Relaxed surfaces of BeZn2Si3As6 (I-42d)

Miller indices refer to the conventional cell with roughly a = 5.5 Å, c = 32.5 Å. A slab's termination, or an adsorbate's site, needn't be the most stable one. Unless it was free, the lattice is the bulk crystal's, which may come from another functional.

A (110) slab with H added as an adsorbate (24 As, 4 Be, 1 H, 12 Si and 8 Zn atoms), relaxed in r2SCAN with the first 24 atoms held:
49
Lattice="7.794 0 0 -3.897 16.2896 0 0 0 19.8961" pbc="T T F"
As 2 1.162 5.388
As 1.875 12.229 5.368
As 5.754 6.953 5.52
As 2.056 6.836 5.614
As 5.859 1.269 5.692
As -1.849 12.351 5.667
Si 4.014 5.731 6.244
Zn -0.074 5.757 6.168
Zn 3.861 11.139 6.162
Si 0.093 11.168 6.239
Si 0.13 0.23 6.264
Be 3.842 0.207 6.263
Zn 1.876 2.421 7.545
Be 5.779 7.998 7.602
Si 1.967 8.051 7.625
As -0.067 9.314 7.647
Zn 1.872 13.386 7.594
Si 5.85 2.565 7.658
As -0.022 3.941 7.731
As 3.876 3.884 7.658
Si -1.952 13.487 7.727
As 3.949 9.361 7.77
As -0.042 14.896 7.784
As 3.886 14.825 7.86
As 5.84 6.693 9.533
As 5.91 1.213 9.629
As 1.908 6.761 9.616
As 1.908 1.169 9.729
Si 0 5.339 9.672
Si 3.857 10.715 9.738
As -1.998 12.111 9.689
As 1.911 12.067 9.679
Zn 3.831 5.248 9.795
Zn -0.048 10.591 9.845
Be 3.86 16.128 9.802
Si 0.035 16.166 9.795
Si 2.056 3.012 11.139
Si -1.822 8.397 11.127
Be 1.891 8.372 11.131
Zn 5.816 2.988 11.232
Zn -2.056 13.932 11.278
Si 2 13.558 11.536
As 0.113 4.206 11.731
As 3.905 9.426 11.71
As 0.105 15.033 11.839
As 3.695 15.156 11.802
As 3.826 4.098 12.017
As 0.046 9.329 12.003
H 1.921 12.682 12.738

A (110) slab with H added as an adsorbate (24 As, 4 Be, 1 H, 12 Si and 8 Zn atoms, net moment 1 μB), relaxed in r2SCAN with the first 24 atoms held:
49
Lattice="7.794 0 0 -3.897 16.2896 0 0 0 19.8961" pbc="T T F"
As 2 1.162 5.388
As 1.875 12.229 5.368
As 5.754 6.953 5.52
As 2.056 6.836 5.614
As 5.859 1.269 5.692
As -1.849 12.351 5.667
Si 4.014 5.731 6.244
Zn -0.074 5.757 6.168
Zn 3.861 11.139 6.162
Si 0.093 11.168 6.239
Si 0.13 0.23 6.264
Be 3.842 0.207 6.263
Zn 1.876 2.421 7.545
Be 5.779 7.998 7.602
Si 1.967 8.051 7.625
As -0.067 9.314 7.647
Zn 1.872 13.386 7.594
Si 5.85 2.565 7.658
As -0.022 3.941 7.731
As 3.876 3.884 7.658
Si -1.952 13.487 7.727
As 3.949 9.361 7.77
As -0.042 14.896 7.784
As 3.886 14.825 7.86
As 5.814 6.693 9.516
As 5.9 1.224 9.629
As 1.9 6.738 9.605
As 1.886 1.179 9.748
Si -0.034 5.343 9.674
As -1.97 12.09 9.68
As 1.982 12.059 9.74
Zn 3.839 5.232 9.778
Zn -0.03 10.658 9.751
Si 3.917 10.68 9.756
Be 3.836 16.15 9.793
Si 0.021 16.204 9.769
Si 2.046 3.04 11.153
Zn 5.808 3.005 11.237
Be 2.001 8.285 11.185
Zn -2.014 13.923 11.226
Si 2.095 13.903 11.15
Si 5.719 7.961 11.496
As 0 9.095 11.648
As 0.099 4.213 11.734
As 3.863 9.43 11.768
As 0.123 14.991 11.779
As 3.826 15.127 11.891
As 3.826 4.104 12.025
H -0.138 9.969 12.864

A (110) slab (24 As, 4 Be, 12 Si and 8 Zn atoms), relaxed in r2SCAN with the first 24 atoms held:
48
Lattice="7.794 0 0 -3.897 16.2896 0 0 0 19.8961" pbc="T T F"
As 2 1.162 5.388
As 1.875 12.229 5.368
As 5.754 6.953 5.52
As 2.056 6.836 5.614
As 5.859 1.269 5.692
As -1.849 12.351 5.667
Si 4.014 5.731 6.244
Zn -0.074 5.757 6.168
Zn 3.861 11.139 6.162
Si 0.093 11.168 6.239
Si 0.13 0.23 6.264
Be 3.842 0.207 6.263
Zn 1.876 2.421 7.545
Be 5.779 7.998 7.602
Si 1.967 8.051 7.625
As -0.067 9.314 7.647
Zn 1.872 13.386 7.594
Si 5.85 2.565 7.658
As -0.022 3.941 7.731
As 3.876 3.884 7.658
Si -1.952 13.487 7.727
As 3.949 9.361 7.77
As -0.042 14.896 7.784
As 3.886 14.825 7.86
As 5.831 6.679 9.536
As 5.901 1.214 9.625
As 1.905 6.753 9.612
Si -0.005 5.344 9.666
Si 3.896 10.71 9.737
As 1.922 12.03 9.736
As -1.978 12.088 9.667
As 1.88 1.171 9.751
Zn 3.816 5.239 9.803
Be 3.838 16.137 9.789
Si 0.018 16.198 9.771
Zn -0.081 10.572 9.855
Si -1.822 8.375 11.128
Be 1.889 8.356 11.134
Si 2.043 3.028 11.155
Zn 5.814 2.988 11.238
Zn -2.021 13.904 11.235
Si 2.066 13.877 11.155
As 0.101 4.209 11.729
As 3.907 9.415 11.703
As 0.108 14.984 11.785
As 3.805 15.097 11.882
As 3.828 4.079 12.03
As 0.044 9.307 12.01

A (110) slab (24 As, 4 Be, 12 Si and 8 Zn atoms), relaxed in HSE06+D4 with the first 24 atoms held:
48
Lattice="7.794 0 0 -3.897 16.2896 0 0 0 19.8961" pbc="T T F"
As 2 1.162 5.388
As 1.875 12.229 5.368
As 5.754 6.953 5.52
As 2.056 6.836 5.614
As 5.859 1.269 5.692
As -1.849 12.351 5.667
Si 4.014 5.731 6.244
Zn -0.074 5.757 6.168
Zn 3.861 11.139 6.162
Si 0.093 11.168 6.239
Si 0.13 0.23 6.264
Be 3.842 0.207 6.263
Zn 1.876 2.421 7.545
Be 5.779 7.998 7.602
Si 1.967 8.051 7.625
As -0.067 9.314 7.647
Zn 1.872 13.386 7.594
Si 5.85 2.565 7.658
As -0.022 3.941 7.731
As 3.876 3.884 7.658
Si -1.952 13.487 7.727
As 3.949 9.361 7.77
As -0.042 14.896 7.784
As 3.886 14.825 7.86
As 5.833 6.672 9.491
As 5.9 1.203 9.591
Si -0.009 5.35 9.635
As 1.892 6.754 9.589
As -1.974 12.081 9.637
As 1.877 1.148 9.722
Si 3.905 10.714 9.708
As 1.942 12.023 9.72
Si 0.019 16.205 9.74
Zn 3.813 5.251 9.783
Zn -0.063 10.575 9.828
Be 3.833 16.146 9.754
Si 2.038 3.022 11.085
Si -1.826 8.37 11.063
Be 1.881 8.356 11.091
Si 2.084 13.9 11.071
Zn 5.816 2.976 11.208
Zn -2.013 13.905 11.192
As 0.109 4.215 11.678
As 3.904 9.402 11.653
As 0.129 14.989 11.732
As 3.809 15.115 11.826
As 3.81 4.053 12
As 0.034 9.278 11.978

A (110) slab with H added as an adsorbate (24 As, 4 Be, 1 H, 12 Si and 8 Zn atoms, net moment 1 μB), relaxed in HSE06+D4 with the first 24 atoms held:
49
Lattice="7.794 0 0 -3.897 16.2896 0 0 0 19.8961" pbc="T T F"
As 2 1.162 5.388
As 1.875 12.229 5.368
As 5.754 6.953 5.52
As 2.056 6.836 5.614
As 5.859 1.269 5.692
As -1.849 12.351 5.667
Si 4.014 5.731 6.244
Zn -0.074 5.757 6.168
Zn 3.861 11.139 6.162
Si 0.093 11.168 6.239
Si 0.13 0.23 6.264
Be 3.842 0.207 6.263
Zn 1.876 2.421 7.545
Be 5.779 7.998 7.602
Si 1.967 8.051 7.625
As -0.067 9.314 7.647
Zn 1.872 13.386 7.594
Si 5.85 2.565 7.658
As -0.022 3.941 7.731
As 3.876 3.884 7.658
Si -1.952 13.487 7.727
As 3.949 9.361 7.77
As -0.042 14.896 7.784
As 3.886 14.825 7.86
As 5.82 6.696 9.467
As 5.899 1.21 9.593
Si -0.038 5.353 9.637
As 1.889 6.739 9.58
As 1.883 1.162 9.723
Zn -0.027 10.662 9.736
Si 3.921 10.68 9.731
As 1.995 12.05 9.724
As -1.975 12.085 9.651
Si 0.019 16.21 9.739
Zn 3.84 5.25 9.754
Be 3.84 16.155 9.753
Si 2.049 3.045 11.082
Be 1.998 8.296 11.135
Si 2.105 13.919 11.08
Zn 5.814 2.991 11.206
Zn -2.005 13.916 11.202
Si 5.723 7.959 11.435
As 0.001 9.076 11.613
As 0.111 4.224 11.681
As 3.867 9.422 11.726
As 0.141 14.997 11.733
As 3.826 15.143 11.831
As 3.817 4.085 11.994
H -0.137 9.933 12.842

A (110) slab with H added as an adsorbate (24 As, 4 Be, 1 H, 12 Si and 8 Zn atoms), relaxed in HSE06+D4 with the first 24 atoms held:
49
Lattice="7.794 0 0 -3.897 16.2896 0 0 0 19.8961" pbc="T T F"
As 2 1.162 5.388
As 1.875 12.229 5.368
As 5.754 6.953 5.52
As 2.056 6.836 5.614
As 5.859 1.269 5.692
As -1.849 12.351 5.667
Si 4.014 5.731 6.244
Zn -0.074 5.757 6.168
Zn 3.861 11.139 6.162
Si 0.093 11.168 6.239
Si 0.13 0.23 6.264
Be 3.842 0.207 6.263
Zn 1.876 2.421 7.545
Be 5.779 7.998 7.602
Si 1.967 8.051 7.625
As -0.067 9.314 7.647
Zn 1.872 13.386 7.594
Si 5.85 2.565 7.658
As -0.022 3.941 7.731
As 3.876 3.884 7.658
Si -1.952 13.487 7.727
As 3.949 9.361 7.77
As -0.042 14.896 7.784
As 3.886 14.825 7.86
As 5.84 6.681 9.491
As 5.916 1.207 9.6
Si -0.004 5.351 9.636
As 1.896 6.762 9.593
As 1.908 1.147 9.719
Si 3.861 10.703 9.715
As 1.925 12.046 9.652
As -2.005 12.108 9.665
Be 3.867 16.128 9.742
Zn 3.821 5.261 9.775
Zn -0.042 10.586 9.823
Si 0.043 16.174 9.755
Si 2.055 3.021 11.08
Si -1.826 8.382 11.063
Be 1.877 8.367 11.095
Zn 5.824 3 11.192
Zn -2.062 13.936 11.231
Si 2.011 13.517 11.485
As 0.124 4.218 11.68
As 3.902 9.406 11.666
As 0.17 15.071 11.813
As 3.633 15.205 11.758
As 3.819 4.071 11.994
As 0.028 9.296 11.979
H 1.935 12.68 12.712
